Relaxed structures from a DFT study of interstitial H near the interface of amorphous HfO2 on monolayer WS2

They can include metastable forms and reference structures, such as a clean host or a free molecule. Learned potentials proposed many of the starting structures, and made any amorphous part.

A periodic cell (H9Hf46O96S32W16, charge +1), relaxed in r2SCAN+rVV10:
199
Lattice="12.6808 0 0 0 10.9819 0 0 0 19.6542" pbc="T T T"
S 1.387 1.394 1.548
S 7.696 1.394 1.531
S 6.118 4.133 1.537
S 9.312 4.122 1.535
S 12.489 4.126 1.541
S 1.392 6.877 1.531
S 7.703 6.882 1.512
S 10.898 6.867 1.499
S 2.976 9.642 1.539
S 12.498 9.634 1.502
S 9.307 9.651 1.527
S 4.533 1.397 1.555
S 10.9 1.404 1.577
S 2.959 4.132 1.573
S 4.527 6.896 1.562
S 6.12 9.642 1.558
W 2.957 0.479 3.122
W 6.124 0.483 3.116
W 9.285 0.482 3.099
W 12.487 0.459 3.101
W 1.376 3.215 3.131
W 4.549 3.222 3.124
W 7.713 3.226 3.092
W 10.896 3.241 3.119
W 2.963 5.968 3.122
W 6.131 5.971 3.095
W 9.297 5.97 3.067
W 12.482 5.966 3.087
W 1.386 8.709 3.084
W 4.546 8.72 3.119
W 7.712 8.709 3.081
W 10.91 8.706 3.052
S 7.725 6.887 4.643
S 10.876 6.882 4.617
S 9.318 9.597 4.605
S 12.481 9.599 4.632
S 1.356 1.372 4.677
S 4.543 1.392 4.691
S 7.709 1.403 4.67
S 10.872 1.383 4.66
S 2.971 4.14 4.697
S 6.144 4.15 4.665
S 9.294 4.157 4.658
S 12.475 4.16 4.679
S 1.375 6.888 4.668
S 4.56 6.884 4.676
S 2.953 9.62 4.676
S 6.145 9.626 4.678
H 9.011 10.1 6.712
H 11.218 7.424 7.028
O 2.458 2.023 7.234
H 9.004 3.403 7.173
O 12.035 2.574 7.344
O 11.864 10.651 7.285
H 6.269 5.422 7.421
O 12.107 7.504 7.396
O 9.117 10.79 7.376
Hf 10.699 1.195 7.576
O 1.565 4.757 7.617
O 6.677 6.297 7.55
O 3.611 6.623 7.612
O 5.304 3.871 7.776
O 4.282 9.781 7.836
O 8.926 2.806 7.938
O 1.881 9.766 7.985
Hf 3.072 0.51 8.333
O 5.143 1.084 8.266
Hf 1.018 2.846 8.35
Hf 3.571 4.731 8.253
O 11.003 4.97 8.374
Hf 12.627 9.282 8.426
O 7.539 8.965 8.488
Hf 0.09 5.817 8.584
Hf 6.559 2.587 8.655
Hf 3.236 8.202 8.654
Hf 5.953 10.2 8.855
O 1.28 7.501 9.087
O 7.474 0.674 9.268
O 0.999 1.11 9.317
Hf 7.174 7.033 9.261
O 9.086 6.419 9.432
O 10.672 8.834 9.426
Hf 9.071 10.05 9.425
O 10.447 0.711 9.475
O 2.971 3.19 9.569
O 7.445 4.396 9.562
Hf 9.58 4.389 9.626
O 5.266 8.066 9.592
O 0.608 4.256 9.939
O 3.655 5.57 10.136
O 3.123 0.175 10.336
O 0.412 9.692 10.382
O 5.919 2.539 10.524
O 12.155 6.541 10.463
O 11.109 3.181 10.599
O 3.037 8.282 10.801
O 5.751 10.569 10.788
O 8.408 8.53 10.864
O 8.537 2.654 11.036
Hf 10.178 7.343 10.95
O 6.485 6.221 11.102
Hf 1.126 0.513 11.21
Hf 0.858 7.921 11.197
Hf 10.285 1.565 11.346
Hf 4.598 6.937 11.323
O 8.85 10.919 11.339
Hf 7.074 1.064 11.428
Hf 2.877 4.008 11.41
O 10.223 5.328 11.399
Hf 6.811 4.163 11.55
Hf 12.17 4.676 11.644
Hf 3.998 10.155 11.851
O 1.488 5.471 11.974
O 1.75 2.308 12.094
O 11.6 8.271 12.147
O 12.006 0.751 12.267
O 4.837 4.307 12.252
O 5.234 8.588 12.495
O 2.04 10.243 12.515
Hf 8.221 9.293 12.773
O 6.806 2.442 13.046
O 8.162 4.682 13.043
O 9.252 7.394 13.008
O 4.474 0.599 13.069
O 1.477 7.897 13.064
O 3.736 6.568 13.182
O 7.091 10.875 13.186
O 9.76 1.683 13.331
O 12.284 3.584 13.384
O 12.168 6.158 13.648
O 9.904 9.833 13.578
O 2.758 4.032 13.672
Hf 1.782 6.082 14.003
Hf 1.316 2.602 14.136
Hf 11.045 7.941 14.066
Hf 11.115 0.359 14.181
O 6.006 5.967 14.208
Hf 8.496 3.027 14.28
Hf 5.843 0.889 14.436
Hf 4.618 4.482 14.427
Hf 8.036 6.289 14.403
Hf 5.021 7.77 14.351
O 7.18 8.327 14.429
Hf 1.592 9.461 14.406
O 12.222 9.595 14.6
O 1.699 0.554 14.698
O 3.557 9.124 14.867
O 4.753 2.523 15.121
Hf 11.552 4.793 15.149
O 9.976 6.17 15.146
O 0.927 4.574 15.33
O 12.421 1.767 15.358
O 1.381 7.539 15.4
O 7.473 1.79 15.53
O 10.172 3.28 15.454
O 7.799 4.529 15.524
O 3.424 5.805 15.504
O 5.73 10.327 15.722
O 10.137 0.591 15.914
O 9.897 8.706 15.909
O 2.248 2.611 16.122
O 11.976 6.573 16.394
O 5.252 7.81 16.381
O 7.846 6.917 16.504
O 5.288 4.491 16.622
Hf 7.092 8.893 16.622
Hf 1.288 0.724 16.739
O 1.637 9.68 16.674
Hf 3.905 9.524 16.876
Hf 11.255 2.128 16.99
Hf 4.194 2.504 17.083
Hf 10.152 7.068 17.118
O 11.806 4.115 17.154
O 3.331 0.548 17.314
Hf 1.216 4.019 17.296
Hf 7.2 5.047 17.347
Hf 0.83 7.737 17.258
O 8.112 10.525 17.268
O 12.053 0.138 17.448
Hf 10.293 10.099 17.364
Hf 7.627 1.531 17.475
Hf 3.81 6.002 17.465
O 3.07 7.922 17.817
O 5.747 1.591 17.929
O 1.614 5.943 17.872
O 11.593 8.456 17.943
O 0.514 2.243 18.004
O 7.871 3.388 18.119
O 3.229 4.021 18.065
O 5.664 9.39 18.182
O 9.735 1.304 18.335
O 9.164 5.636 18.259
O 8.966 8.469 18.285
O 5.681 6.084 18.53
H 9.543 4.851 18.671
H 5.867 10.201 18.666
H 5.848 6.885 19.041
H 8.846 8.284 19.222
H 9.884 1.506 19.274

A periodic cell (H9Hf46O96S32W16, charge +1), relaxed in r2SCAN+rVV10:
199
Lattice="12.6808 0 0 0 10.9819 0 0 0 19.6542" pbc="T T T"
S 1.404 1.421 1.528
S 4.547 1.425 1.534
S 7.713 1.42 1.494
S 10.917 1.425 1.52
S 9.328 4.145 1.504
S 6.129 4.161 1.514
S 12.508 4.151 1.513
S 1.41 6.902 1.51
S 4.541 6.924 1.546
S 7.716 6.903 1.489
S 10.914 6.889 1.47
S 2.994 9.669 1.519
S 6.134 9.669 1.532
S 9.326 9.677 1.485
S 12.517 9.663 1.478
S 2.977 4.16 1.555
W 9.315 5.993 3.04
W 7.731 8.736 3.049
W 10.923 8.731 3.019
W 2.974 0.505 3.103
W 6.142 0.51 3.088
W 9.309 0.511 3.054
W 12.495 0.492 3.076
W 1.392 3.243 3.108
W 4.565 3.248 3.104
W 7.729 3.251 3.06
W 10.912 3.255 3.082
W 2.978 5.995 3.105
W 6.146 5.997 3.074
W 12.496 5.991 3.061
W 1.404 8.735 3.063
W 4.564 8.747 3.099
S 7.733 1.427 4.634
S 10.882 1.407 4.633
S 6.165 4.173 4.642
S 9.313 4.176 4.625
S 12.484 4.181 4.65
S 1.386 6.914 4.646
S 7.744 6.915 4.617
S 10.89 6.91 4.588
S 9.335 9.63 4.57
S 12.492 9.626 4.603
S 1.368 1.4 4.653
S 4.563 1.417 4.669
S 2.986 4.165 4.678
S 4.577 6.911 4.658
S 2.969 9.647 4.657
S 6.168 9.654 4.651
H 9.006 10.091 6.709
H 11.232 7.42 6.998
O 2.468 2.022 7.238
H 8.997 3.391 7.179
O 12.033 2.563 7.348
O 11.859 10.64 7.288
H 6.277 5.406 7.428
O 12.109 7.495 7.396
O 9.116 10.776 7.378
Hf 10.695 1.184 7.576
O 1.564 4.748 7.623
O 6.688 6.279 7.56
O 3.615 6.609 7.62
O 5.308 3.858 7.792
O 4.282 9.774 7.839
O 8.922 2.794 7.944
O 1.88 9.758 7.988
Hf 3.075 0.504 8.335
O 5.147 1.073 8.278
Hf 1.018 2.838 8.347
Hf 3.572 4.717 8.258
O 10.997 4.958 8.379
Hf 12.625 9.273 8.428
O 7.541 8.953 8.497
Hf 0.084 5.805 8.585
Hf 3.23 8.197 8.649
Hf 6.562 2.571 8.669
Hf 5.954 10.186 8.863
O 1.275 7.49 9.086
O 7.476 0.658 9.281
O 1.007 1.096 9.308
Hf 7.175 7.021 9.268
O 9.085 6.405 9.446
O 10.675 8.825 9.44
Hf 9.072 10.04 9.431
O 10.443 0.707 9.478
O 2.968 3.179 9.578
O 7.449 4.375 9.579
Hf 9.58 4.376 9.634
O 5.268 8.059 9.589
O 0.599 4.243 9.941
O 3.654 5.555 10.146
O 3.135 0.177 10.344
O 0.414 9.681 10.388
O 5.925 2.518 10.541
O 12.153 6.527 10.466
O 11.105 3.168 10.611
O 3.031 8.28 10.79
O 5.761 10.548 10.799
O 8.409 8.518 10.875
Hf 10.179 7.331 10.959
O 8.536 2.633 11.059
O 6.473 6.202 11.107
Hf 1.14 0.507 11.2
Hf 0.859 7.908 11.196
Hf 4.591 6.944 11.311
Hf 7.074 1.044 11.448
Hf 10.281 1.552 11.358
Hf 2.876 3.999 11.415
O 10.225 5.316 11.407
O 8.855 10.905 11.351
Hf 6.809 4.145 11.564
Hf 12.167 4.663 11.651
Hf 4.008 10.164 11.87
O 1.476 5.459 11.981
O 1.732 2.31 12.099
O 12.022 0.736 12.249
O 11.607 8.243 12.168
O 4.832 4.254 12.269
O 5.21 8.578 12.502
O 2.048 10.241 12.517
Hf 8.233 9.275 12.785
O 8.167 4.658 13.048
O 9.253 7.376 13.014
O 4.513 0.594 13.087
O 6.823 2.419 13.075
O 1.482 7.892 13.065
O 3.726 6.543 13.158
O 7.113 10.86 13.212
O 9.785 1.659 13.36
O 12.256 3.567 13.41
O 9.928 9.807 13.579
O 2.74 4.027 13.682
O 12.162 6.139 13.653
Hf 1.776 6.08 14.005
Hf 1.294 2.611 14.139
Hf 11.04 7.914 14.084
Hf 11.165 0.321 14.158
O 5.991 5.937 14.198
Hf 8.497 3 14.301
Hf 5.001 7.737 14.349
Hf 4.607 4.458 14.423
Hf 8.018 6.261 14.394
O 7.154 8.294 14.406
Hf 1.599 9.456 14.401
Hf 5.876 0.88 14.474
O 12.231 9.551 14.624
O 1.717 0.571 14.673
O 3.551 9.116 14.87
O 4.781 2.515 15.139
O 9.951 6.151 15.149
Hf 11.535 4.794 15.17
O 0.91 4.584 15.344
O 12.438 1.717 15.428
O 1.395 7.545 15.409
O 10.173 3.248 15.497
O 7.783 4.5 15.53
O 3.425 5.822 15.486
O 7.528 1.76 15.585
O 5.722 10.295 15.716
O 10.299 0.455 15.923
O 9.709 8.728 15.95
O 2.268 2.639 16.12
O 11.928 6.662 16.333
O 5.236 7.789 16.378
O 7.81 6.886 16.476
O 5.261 4.495 16.625
Hf 7.092 8.865 16.599
Hf 1.365 0.779 16.7
O 1.601 9.722 16.67
Hf 3.919 9.526 16.872
Hf 11.18 2.159 17.048
Hf 4.243 2.546 17.11
Hf 10.088 7.102 17.115
O 11.793 4.151 17.177
Hf 0.779 7.771 17.239
O 3.362 0.565 17.273
Hf 1.207 4.031 17.308
Hf 7.165 5.066 17.348
O 8.027 10.538 17.288
Hf 10.092 10.15 17.44
Hf 3.783 6.035 17.453
Hf 7.698 1.586 17.566
O 12.066 0.121 17.704
O 1.56 5.977 17.843
O 3.041 7.947 17.807
O 11.48 8.496 17.942
O 5.759 1.633 17.968
O 0.521 2.235 18
O 3.208 4.061 18.069
O 9.724 1.314 18.209
O 7.817 3.457 18.193
O 5.653 9.368 18.173
O 9.131 5.666 18.263
O 8.806 8.445 18.285
O 5.644 6.109 18.523
H 12.301 0.199 18.642
H 5.882 10.181 18.644
H 9.495 4.888 18.699
H 5.809 6.928 19.009
H 8.629 8.216 19.204

A periodic cell (H9Hf46O96S32W16, charge +1), relaxed in r2SCAN+rVV10:
199
Lattice="12.6808 0 0 0 10.9819 0 0 0 19.6542" pbc="T T T"
S 7.624 1.272 1.544
S 6.036 4.016 1.544
S 9.236 4.008 1.545
S 7.631 6.773 1.533
S 10.822 6.762 1.526
S 12.412 9.524 1.549
S 1.294 1.262 1.623
S 4.449 1.273 1.578
S 10.821 1.277 1.583
S 2.872 4.008 1.587
S 12.415 4.008 1.564
S 1.31 6.769 1.554
S 4.446 6.778 1.574
S 2.892 9.525 1.572
S 6.042 9.519 1.578
S 9.227 9.532 1.577
W 6.046 0.365 3.134
W 9.21 0.374 3.123
W 4.469 3.104 3.138
W 7.634 3.109 3.098
W 10.817 3.119 3.13
W 2.883 5.849 3.135
W 6.054 5.852 3.105
W 9.221 5.854 3.087
W 12.403 5.852 3.109
W 1.306 8.594 3.121
W 4.467 8.599 3.141
W 7.629 8.591 3.113
W 10.829 8.588 3.096
W 12.391 0.343 3.154
W 2.884 0.355 3.163
W 1.298 3.103 3.166
S 10.797 6.758 4.65
S 9.229 9.488 4.642
S 1.28 1.259 4.721
S 4.473 1.279 4.714
S 7.627 1.294 4.685
S 10.783 1.284 4.691
S 2.899 4.028 4.716
S 6.068 4.031 4.673
S 9.213 4.038 4.667
S 12.39 4.048 4.697
S 1.299 6.764 4.69
S 4.484 6.759 4.688
S 7.644 6.762 4.662
S 2.881 9.494 4.71
S 6.062 9.51 4.702
S 12.399 9.48 4.677
H 8.988 10.124 6.716
H 11.22 7.469 7.037
O 2.477 2.086 7.245
H 8.998 3.433 7.172
O 11.884 10.694 7.291
O 12.037 2.605 7.353
H 6.264 5.459 7.437
O 12.11 7.548 7.404
O 9.13 10.81 7.379
Hf 10.701 1.224 7.565
O 1.575 4.799 7.63
O 6.677 6.333 7.561
O 3.619 6.657 7.645
O 5.309 3.916 7.802
O 4.294 9.833 7.828
O 8.924 2.846 7.945
O 1.893 9.818 7.987
Hf 3.088 0.565 8.335
O 5.157 1.131 8.276
Hf 3.576 4.764 8.288
Hf 1.019 2.891 8.355
O 11.009 5.017 8.365
Hf 12.641 9.326 8.435
O 7.552 9.003 8.492
Hf 0.097 5.861 8.588
Hf 3.242 8.26 8.647
Hf 6.575 2.63 8.665
Hf 5.965 10.239 8.857
O 1.288 7.55 9.087
O 7.481 0.712 9.272
O 1.026 1.149 9.312
Hf 7.189 7.068 9.264
O 9.105 6.468 9.433
O 10.69 8.879 9.439
Hf 9.08 10.088 9.428
O 10.447 0.75 9.466
O 2.971 3.233 9.605
O 7.459 4.448 9.569
Hf 9.593 4.438 9.621
O 5.285 8.123 9.583
O 0.594 4.292 9.936
O 3.678 5.598 10.174
O 3.154 0.225 10.342
O 0.437 9.737 10.39
O 5.934 2.583 10.534
O 12.182 6.573 10.473
O 11.11 3.225 10.596
O 3.051 8.339 10.786
O 5.773 10.596 10.796
O 8.425 8.569 10.873
O 8.535 2.697 11.037
Hf 10.201 7.386 10.951
O 6.489 6.262 11.102
Hf 1.164 0.567 11.203
Hf 0.882 7.966 11.202
Hf 10.277 1.612 11.329
Hf 4.613 7.012 11.304
O 8.848 10.967 11.339
Hf 7.074 1.102 11.436
O 10.246 5.373 11.4
Hf 2.92 4.043 11.455
Hf 6.83 4.209 11.561
Hf 12.185 4.701 11.649
Hf 4.021 10.214 11.872
O 1.488 5.487 12.002
O 1.774 2.352 12.121
O 11.638 8.291 12.146
O 12.025 0.81 12.204
O 4.868 4.282 12.29
O 5.227 8.633 12.522
O 2.062 10.285 12.517
Hf 8.236 9.336 12.777
O 8.195 4.729 13.042
O 9.275 7.433 13.014
O 4.524 0.664 13.07
O 6.84 2.483 13.067
O 3.756 6.572 13.133
O 1.52 7.93 13.072
O 7.121 10.922 13.204
O 9.811 1.766 13.33
O 12.323 3.653 13.427
O 9.943 9.878 13.522
O 2.775 4.082 13.718
O 12.197 6.213 13.753
Hf 1.795 6.124 14.015
Hf 11.197 0.405 14.111
Hf 11.038 8.018 14.063
Hf 1.327 2.65 14.168
O 6.055 5.994 14.179
Hf 8.505 3.069 14.268
Hf 4.652 4.524 14.446
Hf 8.083 6.333 14.42
Hf 5.008 7.754 14.354
O 7.193 8.353 14.431
Hf 1.602 9.506 14.406
Hf 5.881 0.933 14.464
O 12.25 9.661 14.555
O 1.729 0.601 14.683
O 3.537 9.095 14.876
O 4.785 2.561 15.159
Hf 11.62 4.864 15.249
O 10.062 6.267 15.19
O 12.429 1.777 15.38
O 0.98 4.65 15.404
O 1.241 7.573 15.423
O 10.196 3.384 15.466
O 7.877 4.587 15.523
O 3.483 5.95 15.464
O 7.521 1.835 15.567
O 5.705 10.328 15.68
O 10.172 0.527 15.797
O 9.988 8.75 15.9
O 2.238 2.65 16.144
O 5.251 7.804 16.397
O 7.896 6.978 16.52
O 5.361 4.606 16.558
Hf 7.08 8.914 16.587
Hf 1.284 0.767 16.726
O 1.617 9.746 16.66
O 12.003 6.355 16.757
Hf 10.986 2.126 16.931
Hf 3.922 9.579 16.857
Hf 4.224 2.499 17.113
O 3.383 0.563 17.229
Hf 10.201 7.158 17.165
O 8.097 10.519 17.155
O 12.005 3.809 17.328
Hf 7.249 5.094 17.347
Hf 0.876 7.772 17.306
Hf 1.331 4.094 17.367
Hf 3.913 6.103 17.442
Hf 10.285 10.223 17.382
Hf 7.672 1.54 17.535
O 12.079 0.42 17.569
O 3.067 8.007 17.82
O 1.756 5.984 17.887
O 11.685 8.601 17.872
O 5.756 1.616 17.994
O 3.372 4.111 18.024
O 7.885 3.429 18.102
O 9.669 1.258 18.203
O 5.665 9.455 18.158
O 9.21 5.679 18.257
O 9.068 8.569 18.324
O 1.304 2.2 18.365
O 5.753 6.123 18.552
H 5.853 10.293 18.605
H 9.586 4.925 18.726
H 5.944 6.879 19.119
H 0.8 1.961 19.152
H 8.975 8.477 19.279

A periodic cell (H9Hf46O96S32W16, charge -1), relaxed in r2SCAN+rVV10:
199
Lattice="12.6808 0 0 0 10.9819 0 0 0 19.6542" pbc="T T T"
S 1.371 1.501 1.508
S 4.52 1.495 1.515
S 7.689 1.49 1.49
S 10.887 1.498 1.51
S 2.944 4.23 1.548
S 6.106 4.227 1.508
S 9.302 4.212 1.505
S 12.478 4.217 1.514
S 1.38 6.968 1.499
S 4.516 6.993 1.535
S 7.691 6.969 1.484
S 10.886 6.956 1.467
S 2.968 9.736 1.498
S 6.106 9.736 1.521
S 9.298 9.744 1.48
S 12.486 9.733 1.456
W 9.283 0.579 3.049
W 9.287 6.06 3.04
W 1.376 8.809 3.042
W 7.702 8.804 3.042
W 10.899 8.8 3.013
W 2.94 0.574 3.078
W 6.114 0.578 3.076
W 12.471 0.561 3.054
W 1.364 3.31 3.11
W 4.536 3.317 3.092
W 7.702 3.318 3.059
W 10.885 3.321 3.084
W 2.952 6.065 3.096
W 6.118 6.065 3.068
W 12.468 6.059 3.059
W 4.534 8.817 3.091
S 1.342 1.462 4.643
S 7.704 1.491 4.629
S 10.861 1.466 4.628
S 6.132 4.24 4.636
S 9.285 4.243 4.627
S 1.361 6.99 4.634
S 7.714 6.984 4.612
S 10.864 6.982 4.586
S 2.938 9.722 4.64
S 6.138 9.724 4.641
S 9.309 9.697 4.559
S 12.47 9.698 4.588
S 4.53 1.482 4.651
S 2.961 4.234 4.671
S 12.457 4.25 4.652
S 4.548 6.982 4.651
H 9.011 10.079 6.705
H 11.221 7.393 7.033
O 2.472 1.989 7.249
H 9.011 3.375 7.182
O 11.874 10.613 7.302
O 12.05 2.539 7.357
H 6.282 5.39 7.44
O 12.108 7.466 7.405
O 9.126 10.761 7.375
Hf 10.711 1.16 7.585
O 1.572 4.719 7.634
O 6.698 6.262 7.56
O 3.623 6.58 7.622
O 5.309 3.832 7.79
O 4.287 9.737 7.84
O 8.933 2.77 7.939
O 1.887 9.721 7.989
Hf 3.075 0.464 8.342
O 5.146 1.043 8.271
Hf 3.576 4.689 8.277
Hf 1.032 2.807 8.373
O 10.995 4.934 8.378
O 7.544 8.934 8.492
Hf 12.635 9.24 8.451
Hf 0.086 5.774 8.598
Hf 6.565 2.546 8.674
Hf 3.24 8.159 8.667
Hf 5.954 10.161 8.87
O 1.284 7.457 9.087
O 7.475 0.638 9.267
O 1.018 1.064 9.325
Hf 7.18 7.002 9.278
O 9.089 6.388 9.447
O 10.678 8.81 9.435
Hf 9.074 10.022 9.434
O 10.447 0.684 9.476
O 2.967 3.156 9.593
O 7.447 4.358 9.572
Hf 9.58 4.355 9.646
O 5.272 8.03 9.594
O 0.597 4.214 9.949
O 3.658 5.532 10.146
O 3.149 0.129 10.34
O 0.435 9.647 10.397
O 5.915 2.499 10.534
O 12.153 6.507 10.461
O 11.098 3.151 10.608
O 3.041 8.239 10.806
O 5.767 10.529 10.8
O 8.417 8.505 10.869
O 8.529 2.615 11.038
Hf 10.186 7.314 10.973
O 6.485 6.183 11.106
Hf 1.144 0.487 11.233
Hf 0.863 7.871 11.224
Hf 4.593 6.895 11.339
O 8.851 10.896 11.339
Hf 10.288 1.53 11.368
O 10.224 5.298 11.41
Hf 7.071 1.03 11.453
Hf 2.866 3.963 11.453
Hf 6.808 4.124 11.569
Hf 12.17 4.643 11.672
Hf 4.01 10.125 11.879
O 1.492 5.45 11.973
O 1.756 2.27 12.12
O 12.016 0.71 12.23
O 11.614 8.221 12.158
O 4.831 4.271 12.258
O 5.241 8.553 12.482
O 2.064 10.228 12.529
Hf 8.257 9.271 12.791
O 8.167 4.642 13.039
O 9.262 7.357 13.002
O 4.524 0.582 13.062
O 6.807 2.411 13.052
O 1.476 7.878 13.082
O 3.732 6.538 13.186
O 7.123 10.855 13.212
O 9.795 1.668 13.34
O 12.29 3.565 13.379
O 12.171 6.115 13.643
O 9.948 9.799 13.55
O 2.753 3.994 13.698
Hf 1.773 6.053 14.024
Hf 11.047 7.9 14.099
Hf 11.197 0.339 14.206
Hf 1.307 2.523 14.231
O 6 5.933 14.184
Hf 8.504 2.987 14.301
Hf 5.036 7.746 14.348
Hf 4.611 4.455 14.443
Hf 8.036 6.252 14.397
O 7.191 8.281 14.401
Hf 1.592 9.465 14.445
Hf 5.864 0.858 14.474
O 12.222 9.531 14.614
O 1.622 0.53 14.723
O 3.57 9.095 14.828
O 4.761 2.5 15.129
O 9.965 6.13 15.141
Hf 11.546 4.745 15.164
O 12.33 1.835 15.322
O 0.924 4.541 15.36
O 1.415 7.502 15.415
O 10.117 3.282 15.494
O 7.755 4.5 15.514
O 3.414 5.769 15.509
O 7.486 1.765 15.557
O 5.752 10.239 15.667
O 10.12 0.517 15.831
O 9.822 8.698 15.916
O 2.213 2.544 16.223
O 11.959 6.63 16.313
O 5.257 7.763 16.368
O 7.837 6.888 16.483
O 5.274 4.475 16.631
Hf 7.112 8.866 16.599
O 1.663 9.627 16.636
Hf 3.916 9.476 16.851
Hf 11.19 2.097 17.04
O 3.505 0.501 17.141
Hf 1.327 0.66 17.051
Hf 4.242 2.475 17.105
Hf 10.146 7.091 17.112
O 11.772 4.139 17.164
O 8.048 10.518 17.24
Hf 1.18 3.987 17.334
Hf 7.182 5.055 17.34
Hf 0.817 7.741 17.259
O 12.026 0.112 17.383
Hf 10.219 10.175 17.39
Hf 7.736 1.553 17.527
Hf 3.782 5.967 17.472
O 3.075 7.882 17.832
O 1.571 5.927 17.879
O 5.806 1.623 17.975
O 11.564 8.442 17.953
O 0.417 2.265 18.084
O 3.22 4.002 18.085
O 9.731 1.263 18.223
O 7.861 3.441 18.156
O 5.674 9.361 18.161
O 9.153 5.664 18.265
O 8.907 8.469 18.278
O 5.658 6.093 18.535
H 9.528 4.852 18.626
H 5.882 10.205 18.587
H 1.674 0.012 18.829
H 5.812 6.95 18.953
H 8.754 8.242 19.2
